Computed properties of HgIn4Sb4Se (R3m)

HgIn4Sb4Se was derived from HgGa4Sb4Se (R3m; itself a constructed crystal) by replacing Ga by In.

We optimised the atoms and lattice with plane-wave r2SCAN in VASP, keeping the symmetry. We then ran the hybrid HSE06 (VASP) on the result. For comparison we relaxed it with PBEsol (VASP) and the machine-learned potential PET-MAD-S 1.6+D3(BJ).

Computing times, on virtual CPUs of a shared AMD EPYC server
Method | k-points | One run
r2SCAN (VASP) | 6×6×6 | 3.2 min on 6 CPUs
PBEsol (VASP) | 6×6×6 | 3.4 min on 2 CPUs
rMS-RPBEl (VASP) | 6×6×6 | 9.4 min on 2 CPUs
r2SCAN+rVV10 (VASP) | 6×6×6 | 12 min on 4 CPUs
revM06 (VASP) | 3×3×3 | 6.2 min on 16 CPUs
HSE06 (VASP) | 3×3×3 | 7.1 min on 16 CPUs
PET-MAD-S 1.6+D3(BJ) | n/a | under 1 s on 1 CPU
One run is the wall time to compute the 10-atom cell from scratch, at fixed geometry with those k-points, plus any analysis of its bands, orbitals and charges, which differs between methods.

Spin-orbit coupling is left out of the properties listed below, though the crystal holds Hg and Sb.

Trigonal, R3m (No. 160, hexagonal axes), with a = 4.611 Å, c = 55.833 Å
In 3a (0, 0, 0.1999), 3a (0, 0, 0.3977), 3a (0, 0, 0.6013), 3a (0, 0, 0.7986)
Se 3a (0, 0, 0.3509)
Sb 3a (0, 0, 0.1491), 3a (0, 0, 0.5504), 3a (0, 0, 0.7478), 3a (0, 0, 0.9514)
Hg 3a (0, 0, 0.0006)

Hg has 1 Sb at 2.75 and 3 Se at 2.82 Å.

Property | r2SCAN | HSE06 | PBEsol | PET-MAD-S 1.6+D3(BJ)
Band gap (eV) | 0.00 | 0.18 | 0.00 | n/a
Formation energy (eV/atom) | −0.252 | n/a | −0.103 | −0.221
Volume per atom (Å³) | 34.27 | n/a | 33.62 | 33.45
Bulk modulus (GPa) | n/a | n/a | n/a | 45

It has no band gap in r2SCAN. revM06 typically makes a semiconductor's gap 1.3 eV too wide. The hybrid revM06 in the program VASP disagrees on the band gap, giving 1.34 eV.

At 0 K, PET-MAD-S 1.6+D3(BJ) finds no imaginary vibration in a supercell of 40 atoms.